Relaxed point defects in BaBeF4SiO2 (P-1)

Each is one defect in a periodic cell, named by the atoms that it adds and removes. Nearby atoms may have rearranged, and its site needn't be the most stable one. Unless it was free, the lattice is the bulk crystal's, which may come from another functional.

One O vacancy (Ba16Be16F64O31Si16), loosely relaxed in r2SCAN:
143
Lattice="8.9769 -5.2106 -0.0514 -8.9886 -5.2927 -0.277 0.4911 -1.0673 -21.9205" pbc="T T T"
F -5.563 -7.577 -21.929
F 3.413 -7.541 -21.817
F -3.034 -7.759 -21.296
F 5.944 -7.703 -21.193
Ba 2.15 -10.316 -21.066
F -0.235 -8.918 -20.951
F -0.257 -6.412 -20.891
Ba 2.157 -5.064 -20.912
Be -4.498 -7.706 -20.823
F 8.721 -6.372 -20.784
F -0.226 -3.667 -20.794
Be 4.483 -7.664 -20.713
Be -0.028 -7.684 -20.026
F 4.189 -8.952 -19.893
Be -0.024 -2.433 -19.868
F -4.683 -6.505 -19.842
F 4.292 -6.463 -19.734
Ba -2.356 -5.05 -19.684
F 4.189 -3.703 -19.729
Ba 6.626 -5.017 -19.585
F 1.425 -7.672 -19.518
F 1.43 -2.414 -19.358
F -1.137 -7.721 -18.953
F -1.133 -2.479 -18.795
F 2.119 -10.335 -18.342
F 2.11 -5.086 -18.182
F -0.462 -10.501 -17.969
F -0.469 -5.247 -17.782
F -3.222 -9.022 -17.631
Ba 3.206 -7.771 -17.463
F -3.223 -3.777 -17.449
Be 0.947 -10.385 -17.307
Ba 3.212 -2.524 -17.299
Be 0.949 -5.134 -17.134
F -3.502 -6.269 -17.041
F 5.504 -6.231 -16.972
F 0.991 -9.086 -16.484
F -7.828 -6.448 -16.405
Ba -1.232 -7.64 -16.325
F 1.153 -6.407 -16.285
Be -3.508 -4.866 -16.322
F 1 -3.834 -16.313
Be 5.492 -4.836 -16.245
Ba -1.221 -2.39 -16.167
F -4.871 -4.503 -15.765
F 4.119 -4.493 -15.695
F -2.288 -4.798 -15.381
F 6.712 -4.773 -15.303
O 0.37 -11.059 -13.431
O -4.133 -8.424 -13.418
O 0.169 -8.393 -13.403
O -1.973 -6.974 -13.326
O 7.019 -6.936 -13.219
O 0.334 -5.789 -13.241
O 4.638 -5.81 -13.187
O 2.503 -4.29 -13.207
O 0.155 -3.155 -13.204
O 2.515 -9.524 -12.985
O -4.345 -5.837 -12.93
O -4.092 -3.22 -12.875
Si 0.936 -9.684 -12.813
Si -3.46 -7.151 -12.709
Si -0.476 -7.071 -12.722
Si 0.999 -4.433 -12.704
Si 4.009 -4.42 -12.678
Si 5.53 -7.001 -12.587
Si -0.465 -1.815 -12.555
Si -4.965 -4.466 -12.336
O 0.588 -9.733 -11.24
O -3.299 -7.427 -11.145
O -0.457 -7.147 -11.115
O 0.961 -4.467 -11.087
O 5.669 -6.821 -11.008
O 3.97 -4.429 -11.048
O -0.461 -1.901 -10.948
Si -4.987 -4.52 -9.93
Si 0.902 -9.825 -9.68
Si -3.466 -7.199 -9.553
Si -0.484 -7.196 -9.488
Si 0.974 -4.546 -9.49
Si 5.472 -7.073 -9.418
O -6.499 -4.734 -9.353
Si 3.988 -4.463 -9.437
O 4.52 -8.367 -9.28
O -4.087 -5.733 -9.345
Si -0.52 -1.944 -9.322
O 0.378 -8.468 -8.966
O 0.184 -5.835 -8.966
O -1.984 -7.325 -8.944
O 4.826 -5.708 -8.875
O 2.469 -4.596 -8.904
O 0.326 -3.226 -8.83
O 4.567 -3.106 -8.781
O -2.021 -2.115 -8.795
O 0.152 -0.598 -8.746
F 2.669 -6.794 -6.886
F -6.284 -6.654 -6.939
F 5.226 -7.269 -6.661
F -3.679 -6.955 -6.627
Ba 1.693 -9.187 -6.085
Be -5.041 -6.664 -6.027
Be 3.948 -6.727 -6.023
F -0.667 -5.14 -5.981
F -0.512 -7.709 -5.948
F 8.285 -5.099 -5.86
Ba 1.71 -3.909 -5.941
F -0.512 -2.46 -5.794
F 4.071 -5.279 -5.432
F -5.042 -5.312 -5.221
Be -0.465 -6.409 -5.126
Ba -2.738 -8.988 -4.989
Be -0.491 -1.167 -4.961
F 3.688 -7.725 -4.811
Ba -2.735 -3.794 -4.803
F 3.702 -2.534 -4.692
F 0.942 -6.288 -4.463
F 0.904 -1.043 -4.272
F -1.642 -6.461 -4.095
F 7.29 -6.444 -4.006
F 1.619 -9.067 -3.474
F 1.627 -3.823 -3.322
F -0.949 -9.151 -2.942
F -0.941 -3.883 -2.759
Ba -6.151 -6.546 -2.697
F -3.713 -7.859 -2.565
Ba 2.831 -6.523 -2.569
F -3.81 -5.105 -2.523
F 5.154 -5.054 -2.458
Be 0.497 -9.129 -2.413
F -3.712 -2.613 -2.377
Be 0.513 -3.873 -2.252
Be -4.005 -3.9 -1.552
F 0.69 -7.897 -1.481
F -8.248 -5.19 -1.501
Be 4.978 -3.858 -1.468
Ba -1.678 -6.492 -1.366
F 0.741 -5.15 -1.393
F 0.713 -2.644 -1.318
Ba -1.675 -1.246 -1.22
F -5.473 -3.853 -1.092
F 3.515 -3.808 -0.996
F -2.942 -4.019 -0.443
F 6.045 -3.989 -0.363

One O vacancy (Ba16Be16F64O31Si16, charge -2), loosely relaxed in r2SCAN:
143
Lattice="8.9769 -5.2106 -0.0514 -8.9886 -5.2927 -0.277 0.4911 -1.0673 -21.9205" pbc="T T T"
F -5.486 -7.648 -21.941
F 3.518 -7.562 -21.819
F -2.961 -7.738 -21.281
F 6.03 -7.746 -21.117
Ba 2.197 -10.356 -21.008
F -0.171 -8.95 -20.932
F -0.205 -6.449 -20.876
Ba 2.215 -5.092 -20.883
Be -4.426 -7.741 -20.815
Be 4.552 -7.696 -20.68
F 8.775 -6.409 -20.728
F -0.15 -3.69 -20.718
Be 0.049 -7.716 -19.992
F 4.248 -8.986 -19.882
F -4.642 -6.533 -19.857
Be 0.072 -2.456 -19.77
F 4.358 -6.491 -19.718
F 4.298 -3.741 -19.731
Ba -2.281 -5.078 -19.618
F 1.525 -7.693 -19.539
Ba 6.73 -5.082 -19.446
F 1.565 -2.409 -19.375
F -1.029 -7.777 -18.908
F -0.968 -2.492 -18.662
F -6.733 -5.116 -18.288
F 2.258 -5.109 -18.254
F -0.315 -10.491 -17.954
F -0.315 -5.343 -17.906
F -3.117 -8.973 -17.599
Ba -5.665 -7.785 -17.509
Ba 3.338 -7.728 -17.386
F -3.108 -3.717 -17.445
Be 1.077 -10.358 -17.289
F -3.329 -6.243 -17.227
Be 1.067 -5.126 -17.232
F 5.7 -6.213 -17.02
F 1.12 -9.03 -16.516
F 1.081 -3.767 -16.537
F -7.669 -6.397 -16.368
Be -3.38 -4.88 -16.414
F 1.297 -6.354 -16.334
Be 5.612 -4.837 -16.255
Ba -1.092 -7.582 -16.212
F -4.788 -4.627 -15.91
F 4.184 -4.597 -15.806
Ba -1.034 -2.367 -15.765
F -2.181 -4.895 -15.468
F 6.801 -4.747 -15.299
O -4.279 -8.331 -13.482
O 0.314 -11.105 -13.401
O 2.486 -9.571 -13.381
O 0.088 -8.495 -13.397
O -2.01 -7.065 -13.368
O 0.362 -5.921 -13.42
O 2.423 -4.327 -13.36
O 4.757 -8.266 -13.286
O -4.242 -5.716 -13.272
O 4.771 -5.675 -13.154
O 7.068 -7.099 -13.115
Si 0.744 -4.265 -13.099
Si 0.964 -9.75 -12.875
Si -3.529 -7.078 -12.819
Si -0.48 -7.099 -12.795
Si -4.99 -4.386 -12.773
Si 3.888 -4.375 -12.763
Si 5.536 -6.995 -12.63
Si -0.402 -1.852 -12.172
O 0.823 -4.573 -11.364
O 1.048 -9.641 -11.243
O -3.527 -7.166 -11.21
O -0.554 -7.156 -11.192
O -5.013 -4.427 -11.144
O 3.844 -4.334 -11.133
O 5.359 -7.097 -11.021
O 7.933 -6.128 -10.912
Si 0.698 -4.307 -9.816
Si 0.972 -9.669 -9.654
Si -3.56 -7.209 -9.597
Si -0.551 -7.06 -9.59
Si 3.724 -4.405 -9.552
Si -4.988 -4.51 -9.548
Si 5.297 -7.015 -9.413
Si -0.768 -1.526 -9.399
O -0.092 -3.005 -9.224
O -4.237 -5.845 -9.066
O -0.006 -5.619 -9.108
O 2.179 -4.227 -9.072
O 0.375 -8.282 -9.036
O -2.05 -7.306 -9.045
O 4.305 -5.808 -8.998
O -6.506 -4.53 -8.966
O -8.792 -5.713 -8.946
O -4.276 -3.232 -8.865
O 4.579 -3.211 -8.859
O 6.749 -6.814 -8.739
F -6.253 -6.852 -6.921
F 2.679 -6.72 -6.758
F -3.646 -7.12 -6.492
F 5.304 -6.935 -6.29
Ba 1.657 -9.282 -6.168
Ba 1.659 -4.04 -6.065
Be -5.04 -6.81 -5.983
F -0.727 -5.252 -5.951
F -0.54 -7.829 -5.869
Be 3.89 -6.717 -5.808
F 8.255 -5.204 -5.791
F -0.522 -2.571 -5.709
F -5.069 -5.424 -5.223
Be -0.516 -6.51 -5.078
F 3.825 -5.371 -4.986
Be -0.475 -1.263 -4.901
F 3.63 -7.911 -4.799
Ba -2.757 -3.851 -4.812
Ba 6.223 -3.847 -4.676
F 3.671 -2.648 -4.627
F 0.876 -6.365 -4.404
F 0.943 -1.107 -4.282
F -1.697 -6.555 -4.055
F -1.619 -1.326 -3.838
F 1.566 -9.153 -3.498
F 1.553 -3.881 -3.372
F -0.975 -9.211 -2.86
Ba -6.15 -6.605 -2.696
F -0.981 -3.993 -2.726
Ba 2.822 -6.549 -2.572
F -3.699 -7.918 -2.515
F -3.802 -5.15 -2.503
Be 0.498 -9.192 -2.395
F 5.203 -5.122 -2.366
F -3.712 -2.656 -2.38
Be 0.492 -3.939 -2.267
F 0.72 -7.955 -1.473
F -8.226 -5.248 -1.474
Be -3.996 -3.936 -1.539
F 0.762 -5.197 -1.384
Be 4.984 -3.907 -1.409
Ba -1.652 -6.546 -1.326
F 0.698 -2.7 -1.341
F -5.465 -3.897 -1.083
Ba -1.654 -1.303 -1.124
F 3.494 -3.862 -1.017
F -2.93 -4.021 -0.431
F 6.006 -4.016 -0.267

One O vacancy (Ba16Be16F64O31Si16, charge -1, atomic moments summing to 0.4 μB), relaxed in r2SCAN:
143
Lattice="8.9769 -5.2106 -0.0514 -8.9886 -5.2927 -0.277 0.4911 -1.0673 -21.9205" pbc="T T T"
F -5.507 -7.635 -21.937
F 3.47 -7.582 -21.802
F -2.986 -7.769 -21.254
F 5.992 -7.746 -21.129
Ba 2.183 -10.339 -21.043
F -0.189 -8.938 -20.929
F -0.231 -6.434 -20.867
Ba 2.189 -5.089 -20.884
Be -4.458 -7.733 -20.809
Be 4.521 -7.693 -20.679
F 8.75 -6.391 -20.74
F -0.185 -3.682 -20.748
Be 0.018 -7.703 -19.996
F 4.219 -8.974 -19.854
F -4.667 -6.517 -19.856
Be 0.031 -2.447 -19.814
F 4.327 -6.477 -19.723
F 4.237 -3.722 -19.706
Ba -2.314 -5.077 -19.641
F 1.483 -7.676 -19.517
Ba 6.676 -5.035 -19.502
F 1.507 -2.419 -19.365
F -1.072 -7.765 -18.915
F -1.039 -2.496 -18.717
F -6.816 -5.133 -18.287
F 2.188 -5.103 -18.196
F -0.409 -10.515 -17.934
F -0.387 -5.308 -17.825
F -3.18 -8.979 -17.594
Ba -5.725 -7.79 -17.543
Ba 3.261 -7.749 -17.423
F -3.152 -3.722 -17.437
Be 1.001 -10.377 -17.286
F -3.403 -6.242 -17.185
Be 1.011 -5.13 -17.16
F 5.581 -6.203 -17.009
F 1.049 -9.055 -16.503
F -7.755 -6.423 -16.369
Be -3.431 -4.879 -16.388
F 1.035 -3.788 -16.419
Ba -1.163 -7.605 -16.261
F 1.232 -6.372 -16.273
Be 5.537 -4.825 -16.241
Ba -1.166 -2.362 -16.03
F -4.822 -4.585 -15.858
F 4.136 -4.537 -15.731
F -2.217 -4.877 -15.451
F 6.746 -4.774 -15.299
O 0.273 -10.92 -13.468
O -4.295 -8.355 -13.472
O 2.556 -9.553 -13.398
O 0.278 -8.285 -13.409
O -1.996 -7.146 -13.363
O 4.868 -8.286 -13.314
O -4.198 -5.741 -13.296
O 0.174 -5.664 -13.288
O 2.346 -4.235 -13.262
O 7.135 -7.051 -13.19
O 4.718 -5.7 -13.175
Si 1.03 -9.625 -12.908
Si 0.719 -4.113 -12.907
Si -3.52 -7.112 -12.82
Si -0.486 -7.006 -12.771
Si -4.912 -4.391 -12.81
Si 3.861 -4.382 -12.753
Si 5.59 -6.977 -12.681
Si -0.27 -1.831 -12.473
O 1.029 -9.633 -11.276
O -3.519 -7.2 -11.214
O -0.533 -7.129 -11.171
O -4.948 -4.419 -11.184
O 0.706 -4.339 -11.213
O 5.515 -7.039 -11.068
O 3.824 -4.388 -11.123
O -0.667 -1.491 -10.907
Si 1.032 -9.67 -9.68
Si -3.559 -7.234 -9.596
Si -0.553 -7.113 -9.563
Si -4.92 -4.506 -9.587
Si 0.74 -4.376 -9.629
Si 5.413 -7.025 -9.455
Si 3.777 -4.466 -9.533
Si -0.607 -1.666 -9.323
O -4.238 -5.867 -9.09
O 0.36 -8.344 -9.035
O -2.053 -7.34 -9.042
O 4.405 -5.851 -9.017
O -8.685 -5.753 -9.012
O 0.031 -5.709 -9.037
O -6.441 -4.46 -9.022
O 2.247 -4.364 -9.005
O -4.126 -3.26 -8.948
O 4.589 -3.24 -8.866
O 0.026 -3.103 -8.919
O 6.866 -6.775 -8.808
F -6.26 -6.846 -6.937
F 2.69 -6.735 -6.77
F -3.658 -7.161 -6.555
F 5.306 -6.998 -6.371
Ba 1.677 -9.275 -6.131
Be -5.031 -6.81 -6.012
F -0.711 -5.245 -5.956
Ba 1.677 -4.025 -5.98
F -0.521 -7.82 -5.879
Be 3.916 -6.729 -5.836
F 8.274 -5.202 -5.833
F -0.521 -2.564 -5.722
F -5.031 -5.417 -5.27
Be -0.502 -6.504 -5.083
F 3.884 -5.375 -5.027
Be -0.474 -1.252 -4.921
F 3.655 -7.899 -4.796
Ba -2.746 -3.848 -4.796
Ba 6.237 -3.836 -4.675
F 3.679 -2.629 -4.635
F 0.889 -6.354 -4.402
F 0.943 -1.107 -4.289
F -1.689 -6.554 -4.066
F -1.625 -1.302 -3.866
F 1.584 -9.152 -3.489
F 1.589 -3.882 -3.331
F -0.965 -9.218 -2.88
Ba -6.148 -6.607 -2.693
F -0.961 -3.989 -2.73
Ba 2.835 -6.553 -2.566
F -3.706 -7.916 -2.522
F -3.808 -5.151 -2.512
Be 0.5 -9.192 -2.398
F 5.193 -5.118 -2.372
F -3.697 -2.658 -2.375
Be 0.502 -3.94 -2.245
F 0.709 -7.953 -1.477
F -8.228 -5.247 -1.474
Be -3.998 -3.94 -1.545
F 0.758 -5.202 -1.367
Be 4.984 -3.904 -1.414
Ba -1.665 -6.543 -1.334
F 0.7 -2.699 -1.322
F -5.469 -3.888 -1.095
Ba -1.662 -1.293 -1.15
F 3.506 -3.861 -0.985
F -2.941 -4.048 -0.429
F 6.029 -4.009 -0.288

One O vacancy (Ba16Be16F64O31Si16, charge +1, atomic moments summing to 0.5 μB), loosely relaxed in r2SCAN:
143
Lattice="8.9769 -5.2106 -0.0514 -8.9886 -5.2927 -0.277 0.4911 -1.0673 -21.9205" pbc="T T T"
F -5.535 -7.51 -21.882
F 3.454 -7.487 -21.855
F -3 -7.69 -21.247
F 5.994 -7.617 -21.175
Ba 2.187 -10.255 -21.083
F -0.228 -8.861 -20.958
Ba 2.168 -4.988 -21.001
F -0.243 -6.35 -20.863
Be -4.465 -7.649 -20.788
Be 4.515 -7.583 -20.757
F -0.192 -3.598 -20.757
F 8.754 -6.307 -20.745
Be -0.017 -7.636 -20.034
F 4.235 -8.857 -19.899
F -4.63 -6.473 -19.76
F 4.286 -6.363 -19.793
Ba -2.323 -4.969 -19.754
Be 0.006 -2.366 -19.838
F 4.213 -3.663 -19.701
Ba 6.675 -4.972 -19.631
F 1.444 -7.659 -19.533
F 1.446 -2.332 -19.294
F -1.102 -7.686 -18.925
F -1.107 -2.418 -18.75
F 2.251 -10.255 -18.303
F 1.908 -5.07 -18.265
F -0.335 -10.338 -17.796
F -3.22 -9.06 -17.582
Ba 3.216 -7.556 -17.591
F -0.672 -5.182 -17.607
F -3.412 -3.957 -17.349
Ba 3.225 -2.652 -17.335
Be 1.141 -10.338 -17.238
F 5.668 -6.312 -17.228
Be 0.815 -5.124 -17.132
F -3.476 -6.38 -16.503
F -7.65 -6.438 -16.381
F 1.08 -6.43 -16.353
Be 5.495 -5.01 -16.36
F 1.272 -9.093 -16.33
Ba -1.124 -7.925 -16.335
F 1.006 -3.844 -16.296
Be -3.261 -4.927 -16.216
Ba -1.096 -2.269 -16.139
F 4.042 -4.904 -15.942
F 6.647 -5.012 -15.333
F -4.893 -4.434 -15.316
F -2.307 -4.504 -15.162
Si -5.043 -4.567 -13.704
O 2.379 -9.71 -13.471
O -4.053 -8.575 -13.409
O 0.103 -8.442 -13.39
O -2.004 -6.971 -13.345
O -4.447 -5.99 -13.337
O 0.345 -5.828 -13.259
O 6.897 -7.141 -13.153
O 2.512 -4.307 -13.223
O 0.158 -3.183 -13.212
O 4.571 -5.935 -13.124
O 9.122 -5.786 -13.132
O -4.268 -3.332 -13.083
Si 0.893 -9.761 -12.884
Si -3.513 -7.184 -12.794
Si -0.506 -7.087 -12.74
Si 1.003 -4.465 -12.708
Si 5.389 -7.199 -12.566
Si 4 -4.509 -12.65
Si -0.571 -1.912 -12.533
O 0.955 -9.783 -11.276
O -3.52 -7.182 -11.196
O -0.511 -7.187 -11.148
O 0.963 -4.501 -11.093
O 5.424 -7.224 -10.969
O 3.953 -4.481 -11.039
O -0.539 -1.981 -10.941
Si 0.922 -9.856 -9.666
Si -3.551 -7.186 -9.564
Si -0.541 -7.225 -9.525
Si 0.954 -4.59 -9.489
Si -5.043 -4.524 -9.549
Si 3.965 -4.512 -9.432
Si 5.415 -7.172 -9.332
Si -0.555 -1.999 -9.317
O -4.11 -5.756 -9.095
O 0.329 -8.493 -9.041
O -2.051 -7.402 -9.039
O 0.106 -5.857 -8.993
O -6.562 -4.776 -9.02
O 4.454 -8.384 -8.867
O 4.887 -5.715 -8.919
O 2.45 -4.701 -8.904
O 0.35 -3.243 -8.83
O 4.502 -3.119 -8.836
O -2.05 -2.198 -8.796
O 0.069 -0.602 -8.829
F -6.247 -6.73 -6.936
F 2.738 -6.721 -6.859
F -3.654 -7.025 -6.598
F 5.328 -7.044 -6.544
Ba 1.709 -9.126 -6.074
F -0.515 -7.673 -6.001
Be -5.014 -6.685 -6.013
F -0.661 -5.101 -6.002
Be 3.978 -6.657 -5.95
F 8.324 -5.064 -5.882
Ba 1.721 -3.874 -5.925
F -0.499 -2.422 -5.808
F -5.015 -5.297 -5.271
F 4.005 -5.25 -5.25
Be -0.461 -6.383 -5.166
Ba -2.719 -8.987 -4.993
Be -0.467 -1.128 -4.978
F 3.723 -7.742 -4.816
Ba -2.717 -3.752 -4.834
F 3.715 -2.506 -4.634
F 0.95 -6.283 -4.501
F 0.923 -1.013 -4.275
F -1.623 -6.437 -4.116
F 7.318 -6.388 -4.013
F 1.642 -9.038 -3.458
F 1.627 -3.798 -3.323
F -0.928 -9.106 -2.91
F -0.942 -3.831 -2.767
Ba -6.127 -6.484 -2.701
F -3.688 -7.802 -2.563
Ba 2.845 -6.452 -2.624
F -3.788 -5.046 -2.532
Be 0.524 -9.081 -2.396
F 5.177 -5.003 -2.432
F -3.704 -2.551 -2.38
Be 0.51 -3.827 -2.266
Be -3.978 -3.84 -1.565
F 0.724 -7.845 -1.47
F -8.22 -5.139 -1.47
Be 4.996 -3.793 -1.47
Ba -1.661 -6.453 -1.405
F 0.735 -5.099 -1.391
F 0.72 -2.593 -1.33
Ba -1.647 -1.175 -1.252
F -5.429 -3.816 -1.055
F 3.535 -3.729 -0.989
F -2.892 -3.951 -0.467
F 6.06 -3.914 -0.353

One O vacancy (Ba16Be16F64O31Si16, charge +2), loosely relaxed in r2SCAN:
143
Lattice="8.9769 -5.2106 -0.0514 -8.9886 -5.2927 -0.277 0.4911 -1.0673 -21.9205" pbc="T T T"
F -5.591 -7.526 -21.845
F 3.419 -7.51 -21.805
F -3.051 -7.662 -21.261
F 5.959 -7.598 -21.138
Ba 2.158 -10.244 -21.007
F -0.269 -8.88 -20.929
F -0.252 -6.371 -20.878
Ba 2.138 -5.003 -20.926
Be -4.502 -7.656 -20.757
Be 4.484 -7.593 -20.7
F 8.759 -6.326 -20.721
F -0.23 -3.616 -20.737
Be -0.046 -7.649 -20.018
F 4.226 -8.875 -19.861
Be -0.007 -2.39 -19.803
F -4.673 -6.487 -19.732
F 4.244 -6.377 -19.745
Ba -2.346 -5.018 -19.725
F 4.21 -3.678 -19.683
Ba 6.658 -5.008 -19.589
F 1.409 -7.678 -19.498
F 1.434 -2.388 -19.269
F -1.15 -7.659 -18.927
F -1.122 -2.411 -18.732
F -6.723 -5.078 -18.213
F 1.914 -5.092 -18.202
F -0.33 -10.333 -17.778
F -0.664 -5.147 -17.591
F -3.241 -9.105 -17.542
Ba 3.2 -7.565 -17.52
F -3.364 -3.938 -17.356
Ba 3.217 -2.682 -17.283
Be 1.142 -10.363 -17.2
F 5.675 -6.349 -17.233
Be 0.81 -5.14 -17.074
F -3.43 -6.396 -16.634
F -7.676 -6.469 -16.353
F 1.284 -9.127 -16.284
Ba -1.114 -7.989 -16.334
F 1.041 -6.456 -16.304
Be 5.49 -5.072 -16.337
Be -3.204 -4.964 -16.283
F 1.02 -3.878 -16.214
Ba -1.1 -2.324 -16.125
F 4.035 -4.999 -15.912
F -4.899 -4.476 -15.375
F 6.646 -5.084 -15.317
F -2.3 -4.582 -15.175
Si -4.928 -4.741 -13.774
O -4.232 -6.157 -13.59
O -1.864 -7.319 -13.444
O -6.458 -4.815 -13.358
O 0.033 -10.867 -13.254
O 0.546 -8.285 -13.309
O 0.154 -5.655 -13.288
O 2.508 -4.447 -13.288
O 4.96 -3.472 -13.214
O 0.324 -2.986 -13.215
O 6.938 -7.191 -13.127
O 4.543 -6.135 -13.144
O -4.174 -3.526 -13.08
Si -3.411 -7.38 -12.945
Si 1.075 -9.723 -12.789
Si -0.397 -7.076 -12.784
Si 0.998 -4.387 -12.754
Si 3.998 -4.677 -12.727
Si 5.421 -7.357 -12.578
Si -0.535 -1.81 -12.506
O -3.476 -7.251 -11.351
O 1.234 -9.716 -11.174
O -0.465 -7.143 -11.189
O 3.951 -4.635 -11.115
O 0.967 -4.435 -11.133
O 5.43 -7.432 -10.972
O -0.508 -1.938 -10.917
Si -3.559 -7.24 -9.735
Si 1.01 -9.768 -9.582
Si -0.545 -7.153 -9.578
Si 3.975 -4.617 -9.514
Si 0.972 -4.54 -9.536
Si 5.479 -7.262 -9.364
O -4.329 -5.875 -9.333
Si -0.484 -1.934 -9.305
O -2.074 -7.236 -9.135
O 0.272 -8.439 -9.034
O 4.793 -5.876 -8.961
O 0.126 -5.806 -9.014
O 2.464 -4.681 -8.951
O 4.633 -3.253 -8.99
O 0.378 -3.213 -8.824
O -1.986 -2.077 -8.773
O 0.195 -0.565 -8.815
O -6.56 -4.563 -8.727
O -4.268 -3.302 -8.649
Si -4.985 -4.709 -8.487
F 2.802 -1.898 -7.046
F -3.652 -7.403 -6.857
F -4.85 -5.014 -6.89
F 2.819 -6.515 -6.785
Be -5.005 -7.035 -6.445
F -0.702 -10.272 -6.151
F -0.834 -7.57 -6.052
F 5.433 -6.489 -6.127
Ba 1.444 -8.747 -5.973
F -0.871 -5.015 -5.99
Ba 1.553 -4.001 -6.008
Be 3.964 -6.466 -5.758
F -0.44 -2.331 -5.756
Be -0.719 -6.317 -5.168
F -5.245 -7.228 -4.993
Be -0.346 -1.01 -4.97
F 3.725 -7.756 -4.852
F 3.723 -5.16 -4.89
F -7.89 -6.077 -4.726
Ba 6.197 -3.822 -4.656
Ba -2.655 -3.475 -4.717
F 0.771 -6.341 -4.603
F -1.804 -6.334 -4.09
F -1.441 -1.101 -3.839
F 1.667 -8.936 -3.394
F 1.542 -3.706 -3.374
F -0.908 -8.964 -2.986
F -0.985 -3.78 -2.717
F -3.785 -7.819 -2.563
Ba -6.202 -6.469 -2.604
F -3.881 -4.979 -2.62
Ba 2.791 -6.428 -2.516
Be 0.501 -9.012 -2.365
F 5.186 -5.026 -2.382
F -3.744 -2.507 -2.353
Be 0.481 -3.785 -2.251
Be -4.039 -3.828 -1.57
F -8.293 -5.102 -1.493
F 0.682 -7.807 -1.407
Ba -1.724 -6.45 -1.362
F 0.716 -5.075 -1.425
Be 4.956 -3.804 -1.435
F 0.707 -2.574 -1.297
F -5.487 -3.817 -1.061
Ba -1.672 -1.181 -1.12
F 3.483 -3.792 -0.985
F -2.955 -3.977 -0.483
F 6.034 -3.874 -0.335
